Relaxed structures: C2/m Gd3BiO3(001) on P63/mmc MoSe2(0001)

3 cells of Gd3BiO3(001) on 8 of MoSe2(0001), with [1-10] along [11-20]; the film is strained by +1.4% and −3.9% in the plane and +0.8% along its normal. The learned potential PET-MAD placed the film on the substrate, for up to three pairs of terminations. DFT then relaxed up to 6 Å on each side of the interface, with the rest of the substrate held and the rest of the film rigid, and the same atoms of each slab alone.

The interface (18 Bi, 54 Gd, 32 Mo, 54 O and 64 Se atoms), relaxed in r2SCAN+rVV10:
222
Lattice="-6.6199 0 0 3.31 -11.466 0 0 0 69.12" pbc="T T F"
Se -1.65 -10.511 6.949
Se 1.66 -10.511 6.949
Se -3.305 -7.644 6.949
Se 0.005 -7.644 6.949
Se -4.96 -4.778 6.949
Se -1.65 -4.778 6.949
Se -3.305 -1.911 6.949
Se 0.005 -1.911 6.949
Mo -3.307 -9.556 8.604
Mo 0.003 -9.556 8.604
Mo -1.652 -6.689 8.604
Mo 1.658 -6.689 8.604
Mo -3.307 -3.823 8.604
Mo 0.003 -3.823 8.604
Mo -4.962 -0.956 8.604
Mo -1.652 -0.956 8.604
Se -1.653 -10.512 10.252
Se 1.657 -10.512 10.252
Se -3.307 -7.646 10.252
Se 0.002 -7.646 10.252
Se -4.962 -4.779 10.252
Se -1.653 -4.779 10.252
Se -3.307 -1.913 10.252
Se 0.002 -1.913 10.252
Se -3.31 -9.555 13.537
Se 0 -9.555 13.537
Se -1.655 -6.688 13.537
Se 1.655 -6.688 13.537
Se -3.31 -3.822 13.537
Se 0 -3.822 13.537
Se -4.965 -0.956 13.537
Se -1.655 -0.956 13.537
Mo -1.655 -10.51 15.197
Mo 1.655 -10.51 15.197
Mo -3.31 -7.644 15.197
Mo 0 -7.644 15.197
Mo -4.965 -4.777 15.197
Mo -1.655 -4.777 15.197
Mo -3.31 -1.911 15.197
Mo 0 -1.911 15.197
Se -3.31 -9.555 16.856
Se 0 -9.555 16.856
Se -1.655 -6.688 16.856
Se 1.655 -6.688 16.856
Se -3.31 -3.822 16.856
Se 0 -3.822 16.856
Se -4.965 -0.956 16.856
Se -1.655 -0.956 16.856
Se -1.655 -10.51 20.1
Se 1.655 -10.51 20.1
Se -3.31 -7.644 20.1
Se 0 -7.644 20.1
Se -4.965 -4.777 20.1
Se -1.655 -4.777 20.1
Se -3.31 -1.911 20.1
Se 0 -1.911 20.1
Mo -3.31 -9.555 21.76
Mo 0 -9.555 21.76
Mo -1.655 -6.688 21.76
Mo 1.655 -6.688 21.76
Mo -3.31 -3.822 21.76
Mo 0 -3.822 21.76
Mo -4.965 -0.956 21.76
Mo -1.655 -0.956 21.76
Se -1.655 -10.51 23.419
Se 1.655 -10.51 23.419
Se -3.31 -7.644 23.419
Se 0 -7.644 23.419
Se -4.965 -4.777 23.419
Se -1.655 -4.777 23.419
Se -3.31 -1.911 23.419
Se 0 -1.911 23.419
Se -5.025 -0.92 26.631
Se -3.36 -9.511 26.655
Se -0.06 -9.518 26.666
Se -1.701 -6.672 26.694
Se 1.619 -6.659 26.689
Se -3.359 -3.811 26.663
Se -0.04 -3.804 26.68
Se -1.725 -0.925 26.651
Mo -1.731 -10.5 28.316
Mo 1.613 -10.465 28.3
Mo -0.03 -7.615 28.336
Mo -1.715 -4.746 28.334
Mo -3.404 -1.891 28.305
Mo -0.039 -1.854 28.3
Mo -3.362 -7.64 28.357
Mo -4.988 -4.752 28.351
Se -0.046 -3.753 29.942
Se -1.744 -0.93 29.926
Se -3.361 -9.555 30.002
Se -0.068 -9.56 29.971
Se -1.691 -6.665 29.996
Se 1.619 -6.657 30.012
Se -3.344 -3.77 30.011
Se -5.028 -0.924 29.989
Gd 1.164 -10.985 32.662
Gd 0.008 -7.189 32.653
Gd -1.118 -3.361 32.736
O 1.451 -8.825 32.855
O 0.298 -5.036 32.87
O -0.753 -1.211 32.891
Bi -1.723 -9.858 33.703
Bi -2.84 -6.013 33.739
Bi -3.944 -2.171 33.721
Gd 2.188 -8.608 34.89
Gd 1.082 -4.809 34.888
Gd -0.029 -0.976 34.92
O 1.697 -10.825 35.045
O 0.582 -7.02 35.039
O -0.513 -3.198 35.062
Gd -0.139 -11.41 36.138
Gd -1.247 -7.594 36.141
Gd -2.352 -3.775 36.159
O -3.402 -8.251 36.995
O -4.507 -4.427 36.995
O -5.602 -0.603 37.003
O -0.512 -9.453 37.256
O -1.612 -5.636 37.261
O -2.714 -1.803 37.256
Gd -2.672 -10.111 38.111
Gd -3.775 -6.289 38.111
Gd -4.879 -2.467 38.111
O 2.124 -10.72 39.166
O 1.02 -6.899 39.166
O -0.083 -3.076 39.166
Gd 0.549 -9.114 39.266
Gd -0.554 -5.293 39.266
Gd -1.658 -1.47 39.266
Bi -2.201 -7.85 40.437
Bi -3.304 -4.028 40.437
Bi -4.407 -0.206 40.437
O 1.161 -8.917 41.388
O 0.058 -5.095 41.388
O -1.045 -1.273 41.388
Gd 2.688 -10.492 41.692
Gd 1.585 -6.67 41.692
Gd 0.482 -2.848 41.692
Gd -0.328 -9.432 42.976
Gd -1.431 -5.61 42.976
Gd -2.535 -1.788 42.976
O 1.199 -11.012 43.281
O 0.096 -7.19 43.281
O -1.008 -3.368 43.281
Bi -3.17 -8.239 44.232
Bi -4.273 -4.417 44.232
Bi -5.377 -0.595 44.232
Gd 1.808 -10.816 45.406
Gd 0.704 -6.994 45.406
Gd -0.399 -3.172 45.406
O 0.236 -9.209 45.509
O -0.867 -5.387 45.509
O -1.971 -1.565 45.509
Gd -1.596 -9.805 46.559
Gd -2.7 -5.982 46.559
Gd -3.803 -2.16 46.559
O 2.89 -10.465 47.43
O 1.787 -6.643 47.43
O 0.684 -2.821 47.43
O -1.968 -7.816 47.679
O -3.071 -3.994 47.679
O -4.174 -0.172 47.679
Gd -4.1 -8.476 48.55
Gd -5.204 -4.654 48.55
Gd -6.307 -0.832 48.55
O 0.696 -9.085 49.605
O -0.408 -5.263 49.605
O -1.511 -1.441 49.605
Gd 0.224 -11.302 49.705
Gd -0.879 -7.48 49.705
Gd -1.982 -3.658 49.705
Bi -2.525 -10.037 50.876
Bi -3.629 -6.215 50.876
Bi -4.732 -2.393 50.876
O 0.836 -11.104 51.827
O -0.267 -7.282 51.827
O -1.37 -3.46 51.827
Gd 1.26 -8.857 52.131
Gd 0.157 -5.035 52.131
Gd -0.946 -1.213 52.131
Gd -1.756 -7.797 53.415
Gd -2.86 -3.975 53.415
Gd -3.963 -0.153 53.415
O -0.229 -9.377 53.72
O -1.332 -5.555 53.72
O -2.436 -1.733 53.72
Bi -3.495 -10.426 54.671
Bi -4.598 -6.604 54.671
Bi -5.702 -2.782 54.671
Gd 0.379 -9.181 55.845
Gd -0.724 -5.359 55.845
Gd -1.827 -1.537 55.845
O -0.089 -11.396 55.948
O -1.192 -7.574 55.948
O -2.296 -3.752 55.948
Gd -3.025 -8.169 56.998
Gd -4.128 -4.348 56.998
Gd -5.231 -0.525 56.998
O 1.457 -8.824 57.821
O 0.353 -5.002 57.821
O -0.75 -1.18 57.821
O -2.347 -10.047 58.14
O -3.45 -6.225 58.14
O -4.553 -2.403 58.14
Gd 2.124 -10.705 58.903
Gd 1.021 -6.883 58.903
Gd -0.082 -3.061 58.903
O 0.271 -11.295 60.015
O -0.832 -7.473 60.015
O -1.935 -3.651 60.015
Gd -1.385 -9.708 60.211
Gd -2.488 -5.886 60.211
Gd -3.592 -2.064 60.211
Bi -3.997 -8.442 61.391
Bi -5.1 -4.62 61.391
Bi -6.204 -0.798 61.391
Gd 0.913 -11.118 62.193
O -0.496 -9.449 62.214
Gd -0.191 -7.296 62.193
O -1.6 -5.627 62.214
Gd -1.294 -3.474 62.193
O -2.703 -1.805 62.214

The strained slab of C2/m Gd3BiO3(001) alone (18 Bi, 54 Gd and 54 O atoms), relaxed in r2SCAN+rVV10:
126
Lattice="-6.6199 0 0 3.31 -11.466 0 0 0 43.2" pbc="T T F"
O 1.387 -8.84 6.849
O 0.284 -5.019 6.849
Gd 1.039 -11.012 6.899
Gd -0.066 -7.19 6.899
Gd -1.17 -3.368 6.9
O -0.82 -1.198 6.85
Bi -1.708 -9.812 7.824
Bi -2.811 -5.985 7.825
Bi -3.916 -2.16 7.825
Gd 2.261 -8.572 8.882
Gd 1.157 -4.751 8.883
Gd 0.052 -0.929 8.885
O 1.703 -10.811 9.076
O 0.599 -6.99 9.075
O -0.504 -3.169 9.075
Gd -0.135 -11.4 10.223
Gd -1.237 -7.578 10.224
Gd -2.341 -3.756 10.224
O -3.412 -8.239 11.01
O -4.515 -4.417 11.01
O -5.619 -0.595 11.011
O -0.537 -9.448 11.317
O -1.64 -5.626 11.317
O -2.743 -1.804 11.316
Gd -2.699 -10.106 12.154
Gd -3.803 -6.284 12.154
Gd -4.906 -2.462 12.154
O 2.097 -10.716 13.209
O 0.993 -6.894 13.209
O -0.11 -3.071 13.209
Gd 0.522 -9.109 13.309
Gd -0.582 -5.287 13.309
Gd -1.685 -1.465 13.309
Bi -2.228 -7.845 14.479
Bi -3.331 -4.023 14.479
Bi -4.434 -0.201 14.479
O 1.134 -8.912 15.431
O 0.031 -5.09 15.431
O -1.073 -1.268 15.431
Gd 2.661 -10.487 15.735
Gd 1.558 -6.665 15.735
Gd 0.455 -2.843 15.735
Gd -0.355 -9.427 17.019
Gd -1.458 -5.605 17.019
Gd -2.562 -1.783 17.019
O 1.172 -11.007 17.324
O 0.069 -7.185 17.324
O -1.035 -3.363 17.324
Bi -3.197 -8.234 18.274
Bi -4.301 -4.412 18.274
Bi -5.404 -0.59 18.274
Gd 1.78 -10.811 19.449
Gd 0.677 -6.989 19.449
Gd -0.426 -3.167 19.449
O 0.209 -9.204 19.552
O -0.895 -5.382 19.552
O -1.998 -1.56 19.552
Gd -1.624 -9.8 20.602
Gd -2.727 -5.978 20.602
Gd -3.83 -2.155 20.602
O 2.863 -10.46 21.473
O 1.76 -6.638 21.473
O 0.656 -2.816 21.473
O -1.995 -7.811 21.722
O -3.098 -3.989 21.722
O -4.201 -0.167 21.722
Gd -4.127 -8.471 22.593
Gd -5.231 -4.649 22.593
Gd -6.334 -0.827 22.593
O 0.668 -9.081 23.648
O -0.435 -5.258 23.648
O -1.538 -1.436 23.648
Gd 0.197 -11.297 23.748
Gd -0.906 -7.475 23.748
Gd -2.01 -3.652 23.748
Bi -2.553 -10.032 24.919
Bi -3.656 -6.21 24.919
Bi -4.759 -2.388 24.919
O 0.809 -11.099 25.87
O -0.294 -7.277 25.87
O -1.397 -3.455 25.87
Gd 1.233 -8.852 26.174
Gd 0.13 -5.03 26.174
Gd -0.974 -1.208 26.174
Gd -1.783 -7.792 27.458
Gd -2.887 -3.97 27.458
Gd -3.99 -0.148 27.458
O -0.256 -9.372 27.763
O -1.359 -5.55 27.763
O -2.463 -1.728 27.763
Bi -3.522 -10.421 28.714
Bi -4.625 -6.599 28.714
Bi -5.729 -2.777 28.714
Gd 0.352 -9.176 29.888
Gd -0.751 -5.354 29.888
Gd -1.854 -1.532 29.888
O -0.116 -11.391 29.991
O -1.22 -7.569 29.991
O -2.323 -3.747 29.991
Gd -3.052 -8.165 31.041
Gd -4.155 -4.343 31.041
Gd -5.258 -0.52 31.041
O 1.429 -8.819 31.864
O 0.326 -4.997 31.864
O -0.777 -1.175 31.864
O -2.374 -10.042 32.183
O -3.477 -6.22 32.183
O -4.58 -2.398 32.183
Gd 2.097 -10.7 32.946
Gd 0.994 -6.878 32.946
Gd -0.11 -3.056 32.946
O 0.244 -11.29 34.058
O -0.859 -7.468 34.058
O -1.962 -3.646 34.058
Gd -1.412 -9.703 34.254
Gd -2.515 -5.881 34.254
Gd -3.619 -2.059 34.254
Bi -4.024 -8.437 35.434
Bi -5.128 -4.615 35.434
Bi -6.231 -0.793 35.434
Gd 0.885 -11.113 36.236
Gd -0.218 -7.291 36.236
Gd -1.321 -3.469 36.236
O -0.524 -9.444 36.257
O -1.627 -5.622 36.257
O -2.73 -1.8 36.257
